Relaxed structures from a DFT study of the (31-41) twin boundary in hcp Ru

They can include metastable forms and reference structures, such as a clean host or a free molecule. Learned potentials proposed many of the starting structures, and made any amorphous part.

One form of the boundary (Ru76), relaxed in r2SCAN:
76
Lattice="5.0477 0 0 0.0224 8.3278 0 0 0 24.9928" pbc="T T T"
Ru 4.225 0.801 0.048
Ru 4.6 5.409 0.581
Ru 0.601 2.994 0.697
Ru 0.985 7.597 1.261
Ru 2.078 5.185 1.352
Ru 2.411 1.46 1.857
Ru 3.504 7.381 1.941
Ru 3.86 3.636 2.561
Ru 4.941 1.229 2.653
Ru 0.25 5.839 3.134
Ru 1.327 3.416 3.242
Ru 1.698 8.029 3.807
Ru 2.795 5.654 3.897
Ru 3.148 1.889 4.409
Ru 4.187 7.767 4.532
Ru 4.602 4.103 5.112
Ru 0.654 1.721 5.272
Ru 0.994 6.268 5.639
Ru 2.095 3.892 5.693
Ru 3.735 2.249 6.888
Ru 4.872 8.179 6.861
Ru 3.417 5.992 6.97
Ru 2.29 0.133 7.305
Ru 1.937 3.805 8.059
Ru 0.871 6.192 8.133
Ru 0.51 1.668 8.594
Ru 4.458 4.04 8.686
Ru 4.062 7.698 9.219
Ru 3.006 1.8 9.347
Ru 2.663 5.553 9.882
Ru 1.567 7.954 9.932
Ru 1.205 3.357 10.561
Ru 0.122 5.782 10.65
Ru 4.813 1.166 11.129
Ru 3.739 3.58 11.243
Ru 3.369 7.313 11.816
Ru 2.292 1.393 11.924
Ru 1.945 5.12 12.44
Ru 0.845 7.527 12.544
Ru 0.47 2.919 13.077
Ru 4.469 5.334 13.193
Ru 4.085 0.731 13.757
Ru 2.992 3.143 13.849
Ru 1.566 0.947 14.438
Ru 2.659 6.868 14.354
Ru 1.21 4.692 15.057
Ru 0.129 7.098 15.15
Ru 4.82 2.488 15.63
Ru 3.743 4.911 15.738
Ru 3.373 0.299 16.303
Ru 2.275 2.673 16.393
Ru 1.922 6.439 16.905
Ru 0.883 0.561 17.029
Ru 0.468 4.224 17.608
Ru 4.416 6.606 17.768
Ru 4.076 2.059 18.136
Ru 2.975 4.435 18.19
Ru 0.198 0.149 19.358
Ru 1.335 6.079 19.385
Ru 1.653 2.335 19.467
Ru 2.78 8.195 19.802
Ru 4.199 2.136 20.63
Ru 3.133 4.523 20.556
Ru 4.56 6.66 21.09
Ru 0.612 4.288 21.183
Ru 1.008 0.63 21.716
Ru 2.064 6.527 21.843
Ru 3.503 0.374 22.429
Ru 2.407 2.774 22.378
Ru 4.948 2.546 23.147
Ru 3.865 4.971 23.058
Ru 0.257 7.162 23.626
Ru 1.331 4.747 23.739
Ru 1.701 1.015 24.313
Ru 2.778 6.935 24.421
Ru 3.126 3.208 24.937

One form of the boundary (Ru76), relaxed in r2SCAN:
76
Lattice="5.0477 0 0 0.0224 8.3278 0 0 0 24.9965" pbc="T T T"
Ru 4.647 7.998 0.12
Ru 4.993 4.298 0.628
Ru 1.011 1.871 0.731
Ru 1.4 6.472 1.282
Ru 2.473 4.05 1.389
Ru 2.817 0.351 1.915
Ru 3.928 6.27 2.046
Ru 4.284 2.519 2.578
Ru 0.295 0.114 2.668
Ru 0.67 4.724 3.187
Ru 1.758 2.313 3.339
Ru 3.188 4.51 3.887
Ru 2.106 6.904 3.863
Ru 3.539 0.758 4.503
Ru 4.621 6.684 4.647
Ru 4.966 2.943 5.09
Ru 1.007 0.503 5.25
Ru 1.42 5.209 5.67
Ru 2.451 2.828 5.931
Ru 3.966 4.834 6.484
Ru 2.886 7.313 6.569
Ru 4.301 1.231 6.933
Ru 0.364 7.19 7.431
Ru 1.801 1.064 7.624
Ru 1.647 4.815 8.054
Ru 0.083 2.835 8.62
Ru 4.129 5.252 8.851
Ru 3.675 0.419 9.268
Ru 2.596 2.883 9.4
Ru 2.209 6.669 9.87
Ru 1.159 0.751 10.059
Ru 0.795 4.498 10.609
Ru 4.737 6.891 10.703
Ru 4.401 2.284 11.175
Ru 3.314 4.701 11.316
Ru 2.95 0.1 11.877
Ru 1.886 2.491 11.926
Ru 1.536 6.251 12.468
Ru 0.424 0.329 12.618
Ru 0.077 4.03 13.126
Ru 4.06 6.457 13.229
Ru 3.67 1.855 13.78
Ru 2.597 4.278 13.887
Ru 2.253 7.977 14.413
Ru 1.142 2.058 14.544
Ru 0.786 5.809 15.076
Ru 4.775 8.214 15.166
Ru 4.4 3.604 15.686
Ru 3.312 6.015 15.837
Ru 2.964 1.423 16.362
Ru 1.882 3.818 16.385
Ru 1.531 7.57 17.001
Ru 0.45 1.644 17.145
Ru 0.104 5.384 17.588
Ru 4.063 7.825 17.748
Ru 3.651 3.119 18.168
Ru 2.619 5.5 18.429
Ru 1.104 3.494 18.982
Ru 2.184 1.015 19.067
Ru 0.769 7.097 19.432
Ru 4.706 1.137 19.929
Ru 3.269 7.264 20.122
Ru 3.423 3.512 20.552
Ru 4.987 5.493 21.118
Ru 0.941 3.076 21.349
Ru 1.395 7.908 21.766
Ru 2.474 5.445 21.899
Ru 2.861 1.659 22.368
Ru 3.911 7.577 22.557
Ru 4.275 3.83 23.108
Ru 0.333 1.437 23.202
Ru 0.669 6.044 23.673
Ru 1.756 3.627 23.815
Ru 3.184 5.836 24.424
Ru 2.12 8.227 24.375
Ru 3.534 2.077 24.966

The cleaved cell (Ru76, net moment 3.2 μB), relaxed in r2SCAN:
76
Lattice="5.0477 0 0 0.0224 8.3278 0 0 0 37.9965" pbc="T T F"
Ru 1.531 4.866 6.775
Ru 0.102 2.737 7.367
Ru 4.057 5.16 7.406
Ru 3.673 0.577 7.957
Ru 2.619 2.981 7.995
Ru 2.262 6.673 8.502
Ru 1.159 0.722 8.644
Ru 0.789 4.491 9.171
Ru 4.767 6.886 9.257
Ru 4.404 2.293 9.794
Ru 3.32 4.696 9.893
Ru 2.972 0.1 10.444
Ru 1.886 2.491 10.54
Ru 1.538 6.246 11.08
Ru 0.45 0.322 11.185
Ru 0.079 4.043 11.744
Ru 4.061 6.462 11.831
Ru 3.686 1.856 12.389
Ru 2.602 4.275 12.481
Ru 2.263 7.982 13.01
Ru 1.157 2.063 13.143
Ru 0.796 5.811 13.668
Ru 4.786 8.216 13.762
Ru 4.405 3.6 14.285
Ru 3.324 6.018 14.43
Ru 2.972 1.42 14.962
Ru 1.888 3.815 14.992
Ru 1.539 7.569 15.598
Ru 0.457 1.641 15.751
Ru 0.115 5.386 16.184
Ru 4.072 7.818 16.347
Ru 3.657 3.121 16.766
Ru 2.631 5.503 17.03
Ru 1.109 3.494 17.58
Ru 2.201 1.018 17.66
Ru 0.782 7.097 18.03
Ru 4.725 1.144 18.527
Ru 3.279 7.269 18.722
Ru 3.432 3.512 19.151
Ru 4.99 5.497 19.715
Ru 0.947 3.082 19.952
Ru 1.401 7.91 20.366
Ru 2.48 5.445 20.495
Ru 2.866 1.661 20.966
Ru 3.916 7.579 21.158
Ru 4.278 3.833 21.703
Ru 0.34 1.439 21.8
Ru 0.676 6.047 22.269
Ru 1.763 3.627 22.414
Ru 3.189 5.838 23.025
Ru 2.121 8.225 22.968
Ru 3.543 2.084 23.569
Ru 4.646 8 23.714
Ru 5.001 4.296 24.229
Ru 1.017 1.875 24.329
Ru 1.405 6.474 24.866
Ru 2.477 4.059 24.986
Ru 2.822 0.35 25.519
Ru 3.933 6.265 25.618
Ru 0.296 0.121 26.249
Ru 4.28 2.539 26.169
Ru 0.692 4.723 26.813
Ru 1.756 2.322 26.921
Ru 2.127 6.895 27.457
Ru 3.214 4.505 27.551
Ru 3.537 0.772 28.104
Ru 4.645 6.694 28.201
Ru 4.986 2.964 28.743
Ru 1.009 0.568 28.826
Ru 1.401 5.127 29.356
Ru 2.48 2.749 29.496
Ru 3.913 4.983 30.043
Ru 2.861 7.385 30.002
Ru 4.275 1.237 30.591
Ru 0.343 7.142 30.63
Ru 1.749 0.944 31.221

The cleaved cell (Ru76, net moment 0.2 μB), relaxed in r2SCAN:
76
Lattice="5.0477 0 0 0.0224 8.3278 0 0 0 37.9965" pbc="T T F"
Ru 1.782 1.073 6.866
Ru 1.499 4.976 7.354
Ru 0.592 7.395 7.451
Ru 0.138 2.753 7.914
Ru 4.089 5.158 8.015
Ru 3.676 0.562 8.525
Ru 2.659 2.945 8.627
Ru 2.276 6.707 9.153
Ru 1.164 0.774 9.296
Ru 0.821 4.465 9.77
Ru 4.77 6.883 9.891
Ru 4.424 2.29 10.43
Ru 3.334 4.707 10.527
Ru 2.982 0.108 11.092
Ru 1.896 2.523 11.197
Ru 1.551 6.25 11.713
Ru 0.454 0.331 11.86
Ru 0.092 4.053 12.372
Ru 4.078 6.468 12.481
Ru 3.697 1.868 13.021
Ru 2.619 4.286 13.115
Ru 2.274 7.986 13.647
Ru 1.174 2.067 13.777
Ru 0.806 5.813 14.309
Ru 4.795 8.222 14.404
Ru 4.421 3.606 14.921
Ru 3.335 6.026 15.073
Ru 2.982 1.426 15.606
Ru 1.902 3.825 15.629
Ru 1.551 7.577 16.241
Ru 0.466 1.65 16.396
Ru 0.129 5.39 16.823
Ru 4.086 7.823 16.988
Ru 3.672 3.131 17.404
Ru 2.644 5.511 17.672
Ru 1.129 3.5 18.219
Ru 2.216 1.027 18.288
Ru 0.787 7.092 18.674
Ru 4.737 1.147 19.154
Ru 3.279 7.283 19.369
Ru 3.41 3.49 19.796
Ru 4.971 5.484 20.351
Ru 0.928 3.071 20.59
Ru 1.382 7.889 21.013
Ru 2.46 5.432 21.13
Ru 2.842 1.642 21.599
Ru 3.894 7.559 21.808
Ru 4.255 3.819 22.338
Ru 0.317 1.42 22.438
Ru 0.654 6.029 22.909
Ru 1.741 3.606 23.055
Ru 2.102 8.21 23.615
Ru 3.166 5.818 23.669
Ru 3.523 2.066 24.211
Ru 4.631 7.981 24.356
Ru 4.974 4.283 24.873
Ru 0.995 1.863 24.96
Ru 1.388 6.458 25.513
Ru 2.449 4.044 25.624
Ru 2.808 0.33 26.14
Ru 3.909 6.242 26.281
Ru 4.253 2.515 26.794
Ru 0.288 0.103 26.91
Ru 0.643 4.7 27.461
Ru 1.731 2.287 27.569
Ru 2.079 6.875 28.104
Ru 3.176 4.459 28.217
Ru 3.517 0.768 28.701
Ru 4.631 6.7 28.84
Ru 5.013 2.944 29.372
Ru 0.984 0.557 29.469
Ru 1.398 5.148 29.975
Ru 2.495 2.744 30.078
Ru 2.95 7.389 30.542
Ru 3.851 4.968 30.643
Ru 4.138 1.07 31.131
